Relaxed structures: amorphous As17Te42Se21S20

A learned potential made each cell by melting and quenching, and DFT then relaxed it at 0 K.

A cell of the glass, with its volume free (As16S19Se20Te40), relaxed in r2SCAN+rVV10:
95
Lattice="14.3796 0 0 0 14.3796 0 0 0 14.3796" pbc="T T T"
As 6.212 2.212 0.076
S 14.374 6.552 0.054
As 7.193 5.503 0.461
Te 3.181 4.041 0.614
As 9.919 3.931 0.743
Te 11.463 10.165 0.658
As 7.434 10.481 0.724
S 6.004 12.225 0.669
Te 13.739 13.142 0.955
Se 1.144 2.164 1.202
Se 12.589 6.062 1.282
S 5.25 0.861 1.671
S 6.848 3.651 1.743
As 7.087 13.928 1.72
Te 9.543 11.734 1.923
S 2.736 12.627 1.949
Te 11.72 2.131 2.028
S 6.82 7.031 2.089
Te 4.279 9.277 2.109
S 2.275 10.72 2.209
As 9.019 7.584 2.571
Te 3.177 5.146 3.122
Te 1.759 7.526 3.178
Te 10.064 5.228 3.279
Te 13.85 14.131 3.534
Se 13.208 9.843 3.594
Te 9.561 1.177 3.661
Te 13.488 6.962 4.163
Te 3.249 13.882 4.222
Se 14.304 4.401 4.337
As 7.738 10.186 4.485
Te 5.827 13.257 4.633
S 8.71 8.139 4.74
As 11.962 12.594 4.666
As 6.762 4.877 4.951
Te 4.699 7.994 5.003
S 6.137 2.696 5.196
Se 12.576 3.094 5.248
S 1.625 10.077 5.51
As 13.775 9.772 5.88
S 9.019 11.424 5.885
Te 10.79 0.311 5.968
Se 5.928 9.882 6.139
Se 2.384 2.677 6.339
Se 8.789 5.046 6.285
Se 5.158 5.82 6.508
S 13.033 11.904 6.502
Te 0.519 0.935 6.787
Te 2.394 13.377 6.96
Te 1.291 4.827 7.13
As 6.944 2.32 7.258
Te 2.646 9.146 7.537
S 10.648 9.023 7.638
Te 6.316 14.198 7.694
Te 12.449 4.048 7.786
As 8.78 10.244 7.833
Te 10.003 2.846 8.515
Se 5.32 3.739 8.636
Te 7.757 5.994 8.638
S 13.846 7.338 8.59
Se 12.301 14.112 8.793
Te 0.47 9.554 9.164
Te 10.117 7.332 9.388
Se 5.219 11.236 9.417
S 1.968 4.539 9.499
As 11.684 11.872 9.51
Se 9.299 11.988 9.46
Te 6.205 8.846 9.824
Se 1.071 12.59 9.982
Te 7.276 0.682 10.203
Te 2.762 0.406 10.323
As 0.46 3.069 10.35
Te 11.111 1.271 10.518
Se 12.878 4.629 10.63
Te 3.989 7.474 10.581
As 14.282 6.621 10.671
Te 5.139 2.372 10.798
Te 8.357 5.815 11.557
Se 12.618 8.042 11.748
Te 5.402 12.186 11.767
Se 11.79 12.301 11.887
Te 14.373 11.829 12.13
Te 8.835 3.246 12.363
S 1.355 3.498 12.371
Se 2.94 0.283 12.855
Te 3.193 10.991 12.929
S 8.181 10.431 12.969
Te 4.057 8.369 13.328
As 0.816 1.504 13.351
Te 9.675 8.634 13.504
Se 14.08 8.554 13.534
Se 5.124 5.518 13.65
S 11.36 5.104 13.93
S 7.984 0.797 14.304
Te 11.579 0.27 14.354

A cell of the glass, with its volume free (As18S20Se21Te42), relaxed in r2SCAN+rVV10:
101
Lattice="14.6193 0 0 0 14.6193 0 0 0 14.6193" pbc="T T T"
Te 8.502 0.747 0.094
S 1.916 6.21 0.108
Se 6.932 3.53 0.224
Se 2.155 14.253 0.447
Te 11.922 2.198 0.792
Te 7.17 13.181 1.028
Te 0.676 10.075 1.078
As 8.079 6.97 1.457
Te 10.913 4.858 1.656
Te 9.317 11.342 1.735
S 4.66 1.26 1.805
S 6.933 8.788 1.801
As 3.653 11.609 1.891
Te 11.561 8.959 2.03
Te 14.35 2.668 2.118
Se 10.968 13.221 2.09
Te 3.024 3.733 2.273
Se 13.584 5.564 2.281
Se 2.82 9.401 2.337
Te 0.74 0.083 2.565
Te 1.575 6.172 2.815
Se 14.185 11.429 2.938
Te 6.439 1.766 3.412
Se 9.869 3.269 3.446
Te 10.077 7.15 3.576
Se 5.422 11.832 3.641
Te 6.101 5.099 3.759
Te 5.565 7.863 3.988
Te 12.998 9.627 4.338
As 11.579 13.026 4.479
S 11.455 0.655 4.668
Te 2.779 2.931 4.944
Te 4.376 0.658 5.041
Te 8.566 4.647 5.137
As 2.305 11.953 5.227
Te 13.063 6.126 5.326
S 4.361 10.878 5.36
Se 0.974 5.683 5.502
Se 9.454 12.669 5.52
S 8.142 9.495 5.724
Se 14.223 1.749 5.77
Te 3.819 7.681 6.504
S 1.186 10.408 6.489
S 2.378 13.716 6.582
As 12.28 0.765 6.787
Te 10.077 10.618 6.91
As 7.411 7.861 7.043
Se 12.988 7.874 7.202
Te 4.534 5.098 7.332
Te 6.333 12.891 7.328
S 11.08 2.556 7.506
Te 7.347 0.843 7.579
Te 0.983 2.488 7.811
S 12.47 11.907 7.842
Se 5.47 8.857 8.103
As 0.888 11.613 8.407
Se 10.083 5.848 8.604
Te 5.311 2.162 8.916
S 13.466 4.993 8.985
As 12.194 6.841 9.238
Te 8.901 8.045 9.234
Te 3.528 13.835 9.152
S 10.194 14.198 9.205
Te 2.605 5.124 9.305
Te 7.78 11.594 9.351
Se 3.044 11.318 9.545
Te 0.827 0.38 9.552
As 10.459 1.786 9.552
As 12.041 12.869 9.765
Te 14.288 9.843 9.949
S 6.197 5.383 10.524
S 10.812 11.096 10.594
Te 12.788 1.654 10.903
Te 1.906 8.559 10.897
As 13.169 4.281 11.102
Te 7.095 2.746 11.18
Te 4.108 5.829 11.66
As 2.789 1.676 11.821
Se 4.04 14.285 11.839
Se 0.776 4.319 11.915
Se 5.653 9.264 11.896
Te 6.633 11.687 11.863
As 7.613 6.386 12.145
Se 8.32 0.515 12.158
Se 9.071 4.588 12.27
S 0.051 13.318 12.337
As 10.488 11.445 12.819
Te 11.422 6.404 12.888
S 2.197 10.015 12.862
S 11.211 13.595 13.054
S 13.664 7.378 13.315
Te 0.622 0.787 13.389
S 3.561 2.863 13.627
Se 12.672 10.631 13.655
As 4.131 9.204 13.79
Te 9.565 8.176 14.126
As 13.131 12.941 14.083
As 5.409 1.707 14.242
As 14.516 5.459 14.176
Te 5.896 5.827 14.345
S 4.861 11.216 14.597

A cell of the glass, with its volume free (As16S20Se21Te42), relaxed in r2SCAN+rVV10:
99
Lattice="14.475 0 0 0 14.475 0 0 0 14.475" pbc="T T T"
As 2.485 5.513 0.125
Te 8.329 5.816 0.178
Te 6.533 9.543 0.413
Se 0.628 6.972 0.473
Te 6.841 14.031 0.884
As 2.841 1.713 1.235
S 11.543 5.96 1.3
Te 0.168 1.489 1.605
As 2.899 12.721 1.58
S 0.646 12.858 1.739
Te 1.935 8.769 1.813
Te 9.407 10.646 1.758
S 9.917 0.307 1.928
Se 14.234 4.011 1.942
Te 12.001 11.491 2.124
Te 8.268 4.022 2.231
As 11.84 3.884 2.298
As 12.049 14.163 2.256
S 12.273 7.295 2.645
S 5.822 10.724 2.597
S 3.479 0.197 2.776
Se 5.725 4.189 2.843
S 6.882 7.45 3.111
Se 2.809 3.936 3.443
Te 3.117 11.124 3.734
As 5.228 6.251 4.107
As 10.57 6.665 4.149
As 6.587 9.404 4.243
Se 8.942 9.978 4.268
S 11.558 4.599 4.451
Te 0.6 12.09 4.528
Te 5.837 1.484 4.727
Te 0.916 7.271 4.665
Te 8.909 13.262 4.803
Te 11.937 14.425 4.925
Se 13.903 1.735 5.075
Te 12.788 9.567 5.12
Te 8.584 1.639 5.223
Te 2.439 2.38 5.309
Te 8.476 5.003 5.896
S 5.649 13.813 5.914
Se 11.404 7.629 6.206
Te 14.315 5.22 6.328
Se 6.081 5.858 6.322
Se 2.704 8.103 6.302
As 3.606 13.936 6.903
S 9.554 12.723 7.047
Se 1.176 11.648 7.105
S 3.445 11.723 7.056
Se 12.783 10.931 7.159
Te 2.16 4.337 7.503
As 14.073 1.577 7.632
Se 12.383 14.466 8.02
Se 6.02 2.532 8.178
S 12.909 3.407 8.24
Te 1.186 8.756 8.281
Te 10.56 2.327 8.397
As 7.827 11.999 8.419
Te 5.306 8.972 8.581
Te 9.335 4.835 8.689
Se 8.575 9.636 8.718
Te 7.787 0.696 8.865
Se 3.972 14.459 9.31
Te 1.23 6.381 9.765
Se 11.476 7.805 9.807
Te 10.771 10.281 9.865
Se 14.043 12.43 9.881
Te 6.035 6.858 10.105
S 8.954 12.781 10.157
As 6.028 3.357 10.436
S 3.795 3.858 10.505
Te 3.125 12.397 10.493
Te 5.411 10.852 10.693
S 1.213 1.757 11.164
Te 13.954 10.253 11.186
Te 12.398 14.074 11.184
S 9.908 4.534 11.389
Te 6.575 0.96 11.539
As 11.999 3.735 11.68
Te 2.282 8.169 11.76
Te 7.71 8.337 12.02
As 10.913 6.879 12.071
As 2.887 2.808 12.305
S 12.839 5.763 12.379
Te 9.903 10.197 12.775
Te 0.587 0.135 12.888
Te 9.509 1.759 12.917
S 1.351 4.329 13.014
Se 3.918 6.817 13.138
Se 6.373 4.814 13.267
Se 12.044 12.794 13.368
Se 11.843 8.777 13.509
S 11.698 2.687 13.723
Te 5.884 12.034 13.734
Te 0.073 11.427 13.763
S 2.868 0.151 13.919
Te 2.696 10.307 14.05
Te 6.01 2.454 14.199
As 9.363 13.962 14.359

A cell of the glass, with its volume free (As18S20Se21Te42), relaxed in r2SCAN+rVV10:
101
Lattice="14.7679 0 0 0 14.7679 0 0 0 14.7679" pbc="T T T"
S 4.501 7.354 0.363
S 7.505 9.24 0.474
Se 14.282 7.089 0.579
Te 0.408 3.356 0.718
As 6.75 7.095 0.68
Se 10.334 6.513 0.954
Te 3.104 3.634 1.332
Te 9.305 2.78 1.366
Te 12.771 14.321 1.366
As 14.484 9.299 1.502
S 1.968 9.605 1.749
As 8.922 11.86 1.766
Te 6.199 0.652 1.946
S 5.61 13.043 1.913
Se 10.85 10.43 2.2
S 9.637 13.821 2.621
Se 1.916 14.478 2.647
Se 14.032 2.681 2.907
As 3.165 8.129 2.974
S 10.893 3.73 3.124
As 9.673 5.592 3.136
Te 1.823 5.823 3.108
Se 6.686 7.331 3.074
Te 5.947 4.87 3.377
S 13.833 8.767 3.61
S 7.908 10.975 3.623
As 12.981 6.64 3.77
As 0.053 0.637 3.968
As 6.195 12.439 4.043
S 10.871 7.136 4.325
S 4.892 10.609 4.355
Te 11.832 11.381 4.378
S 3.223 13.968 4.427
Te 5.557 1.439 4.576
As 9.855 13.1 4.782
As 2.741 11.097 4.936
Te 3.756 5.151 5.043
Te 7.942 2.72 5.154
Se 2.467 8.651 5.247
Se 1.428 1.946 5.487
Se 11.197 0.168 5.569
Se 8.049 8.383 6.032
Se 13.748 6.625 6.095
Se 8.105 6.005 6.399
As 2.431 0.008 6.465
Se 14.738 10.177 6.584
S 0.436 13.751 6.745
Te 9.161 0.972 6.959
Te 12.322 4.732 7.07
S 3.1 11.558 7.169
As 12.454 9.717 7.395
Se 8.463 11.392 7.424
Se 5.005 3.132 7.491
Te 4.583 8.174 7.513
S 12.217 11.963 7.824
Te 1.647 4.853 7.857
As 0.994 11.874 7.952
Te 9.931 5.739 8.158
Te 9.272 9.023 8.236
As 10.187 12.553 8.696
Te 2.319 7.289 8.894
Te 5.199 13.977 8.919
Te 11.37 2.097 9.02
Te 7.151 2.691 9.075
S 2.11 1.578 9.24
As 3.408 3.453 9.296
S 12.811 8.844 9.496
Te 5.944 8.65 9.935
Te 6.426 5.847 9.987
Se 13.555 2.225 10.378
S 10.111 11.013 10.375
Te 6.785 12.283 10.428
Se 5.689 1.159 10.532
As 12.369 10.676 10.757
Te 3.451 10.129 10.949
Se 0.501 14.095 10.909
S 11.523 5.421 11.001
As 2.718 0.438 11.129
Te 9.501 2.298 11.281
Te 9.508 14.316 11.591
Te 13.317 4.314 11.89
Se 7.812 5.342 12.047
Te 0.863 11.825 11.964
Te 12.175 13.953 12.187
Te 9.949 7.775 12.251
S 2.27 2.042 12.633
Te 1.872 5.569 12.64
Te 4.399 6.556 12.803
Te 7.763 9.355 12.845
Se 11.897 9.443 12.802
Te 0.105 7.681 12.92
Te 5.787 12.984 12.89
Te 6.07 3.5 13.388
Te 4.395 10.603 13.428
S 7.897 1.971 13.728
Te 12.055 3.064 14.164
As 9.937 4.625 14.344
Te 3.962 1.42 14.442
Te 11.849 12.34 14.43
Te 1.589 12.593 14.566
Se 0.168 14.733 14.766

A cell of the glass, with its volume free (As16S20Se21Te42), relaxed in r2SCAN+rVV10:
99
Lattice="14.6705 0 0 0 14.6705 0 0 0 14.6705" pbc="T T T"
Se 0.268 8.476 0.042
Se 1.893 5.516 0.07
Te 7.813 3.463 0.611
S 3.623 4.273 0.679
Te 8.526 11.763 0.684
S 12.404 12.552 0.846
As 2.761 2.198 0.952
Se 7.814 14.281 0.962
Te 11.016 1.511 1.066
S 4.831 1.321 1.232
Te 13.229 14.649 1.753
Se 2.191 13.277 1.894
Te 10.854 6.63 2.025
Te 13.559 8.167 2.201
Te 10.657 11.858 2.409
S 14.481 3 2.644
As 5.87 6.983 2.573
As 3.596 11.617 2.995
S 9.06 5.088 3.081
Se 1.982 9.761 3.135
S 12.773 3.79 3.414
Te 1.99 6.225 3.439
Te 4.924 0.682 3.573
Te 14.396 11.049 3.631
S 5.28 8.647 3.722
Te 4.414 4.781 3.764
Se 7.746 6.535 4.049
Te 6.882 2.614 4.117
Te 9.845 1.409 4.523
As 1.341 3.096 4.469
Te 7.131 12.502 4.528
Te 11.107 7.84 4.559
As 13.669 5.489 4.701
Se 3.452 12.406 5.221
S 1.286 1.005 5.412
Te 1.794 8.065 5.548
Te 12.391 0.836 5.587
Te 9.019 10.886 5.623
Te 12.419 12.744 5.642
Te 0.788 12.61 5.697
Se 11.554 5.697 5.88
S 0.019 3.972 6.044
Te 4.623 5.451 6.445
As 3.079 1.614 6.717
Te 6.527 14.064 6.772
Te 6.711 3.671 6.926
Te 13.022 9.443 6.908
Te 9.176 0.306 7.042
Te 5.122 9.272 6.967
Te 7.719 9.506 7.73
Te 0.879 10.173 7.794
S 3.213 14.406 7.986
S 2.03 2.737 8.421
Te 1.572 7.29 8.429
Se 4.002 11.138 8.374
Se 9.81 2.784 8.507
Te 9.935 6.681 8.702
S 14.594 14.529 8.706
Se 13.193 1.561 8.979
Te 13.856 5.993 9.014
Te 11.374 9.702 9.187
Te 11.652 12.49 9.339
As 1.875 0.788 9.543
Se 6.577 4.597 9.58
Se 10.933 4.625 9.819
Te 6.438 0.921 9.916
Te 8.483 13.671 10.029
As 8.146 2.936 10.331
S 4.19 8.297 10.57
Te 8.164 7.4 10.698
As 3.773 10.507 10.7
S 14.002 2.375 10.869
S 2.422 4.84 11.132
S 5.868 11.2 11.257
As 0.137 12.045 11.376
S 0.152 9.782 11.673
Te 9.212 9.794 11.732
Se 12.497 12.615 11.735
Te 14.075 5.96 11.768
Te 3.873 3.057 11.851
Se 9.546 14.498 12.218
S 12.316 7.456 12.425
As 5.621 8.249 12.391
Se 12.9 1.402 12.528
As 2.72 6.535 12.653
S 4.929 6.215 13.084
Se 2.298 1.681 13.28
Se 6.78 2.207 13.268
As 13.266 9.383 13.262
S 3.87 13.064 13.305
As 7.354 14.516 13.31
As 5.583 11.58 13.473
Se 0.4 13.131 13.553
Te 9.555 5.075 13.848
Te 12.163 3.394 14.033
Se 4.418 9.517 14.103
Se 7.861 7.167 14.437
Te 9.724 8.86 14.381
As 2.283 11.983 14.5

A cell of the glass, with its volume free (As18S20Se21Te42), relaxed in r2SCAN+rVV10:
101
Lattice="14.6214 0 0 0 14.6214 0 0 0 14.6214" pbc="T T T"
As 12.223 5.478 0.045
S 0.153 7.755 0.028
Te 11.326 9.432 0.315
S 10.49 14.62 0.699
Te 0.804 11.396 0.914
Te 7.39 10.266 0.977
S 2.927 4.934 1.313
S 10.981 4.099 1.433
Se 13.551 2.384 1.461
Se 4.128 13.38 1.788
Te 13.039 12.564 2.103
Te 0.984 1.033 2.221
Te 7.878 2.929 2.186
As 0.54 8.268 2.182
Se 2.935 8.513 2.167
Se 6.043 6.737 2.303
Te 9.838 10.659 2.325
S 5.799 1.994 2.693
As 3.664 6.245 2.872
Te 6.322 12.86 3.01
As 12.364 3.553 3.194
Se 2.44 12.497 3.216
Se 0.2 6.071 3.278
Te 2.673 2.851 3.538
Te 10.668 1.7 4.016
Te 7.968 4.825 4.234
S 6.044 7.991 4.207
Se 14.481 11.08 4.446
As 8.268 8.341 4.454
Te 6.295 0.407 4.743
S 11.564 6.44 4.833
As 13.659 7.34 4.971
Te 4.057 10.975 4.981
S 7.736 10.487 5.149
Se 13.904 0.191 5.233
S 2.683 1.291 5.385
Te 10.163 13.169 5.429
S 14.583 3.432 5.476
S 4.656 4.647 5.705
Se 11.23 9.83 5.735
Te 9.436 3.16 5.99
Te 1.673 9.75 5.97
As 0.519 12.865 5.951
Se 2.73 5.4 6.542
As 0.75 1.631 6.575
Se 8.567 7.35 6.669
As 10.948 7.579 6.729
As 9.343 11.008 6.711
S 14.277 6.476 6.975
As 5.462 2.959 7.061
As 13.224 4.424 7.071
Te 5.55 9.636 7.24
Te 6.544 13.155 7.172
Te 10.646 0.003 7.701
Se 13.581 12.49 7.778
S 2.952 13.96 7.781
As 13.632 10.078 7.99
Se 6.973 4.542 8.156
Se 3.321 8.974 8.386
Te 7.943 0.392 8.493
Se 3.66 2.802 8.624
Te 3.261 6.422 8.788
Se 14.363 3.877 9.138
S 11.654 10.1 9.101
Te 10.647 5.576 9.23
As 1.992 12.378 9.162
As 4.101 0.503 9.335
Te 12.842 1.919 10.003
Se 0.256 9.779 10.085
Se 0.714 14.189 10.216
Te 10.034 3.058 10.417
Te 12.928 6.492 10.411
Te 7.137 3.93 10.639
Te 6.583 7.649 10.608
S 3.737 12.07 10.587
Te 8.582 9.478 10.856
S 2.438 0.712 10.986
As 12.766 10.368 11.11
Te 11.432 13.618 11.211
Te 6.954 11.57 11.692
Te 9.032 0.169 11.89
S 1.406 6.33 11.957
Se 12.058 8.283 12.086
Te 5.611 1.365 12.199
S 2.664 9.274 12.547
As 3.072 13.043 12.559
S 13.005 4.078 13.044
Te 0.801 4.163 13.039
Te 5.867 7.23 13.249
Se 14.527 11.885 13.207
S 5.134 13.771 13.229
Se 10.277 5.811 13.28
Te 10.131 1.856 13.849
As 2.239 7.38 13.8
Te 8.364 12.351 13.913
Te 4.347 3.101 14.103
Te 6.724 4.698 14.141
Te 12.592 13.655 14.135
Te 1.718 1.117 14.188
Te 3.62 10.835 14.167
Te 9.07 7.755 14.553
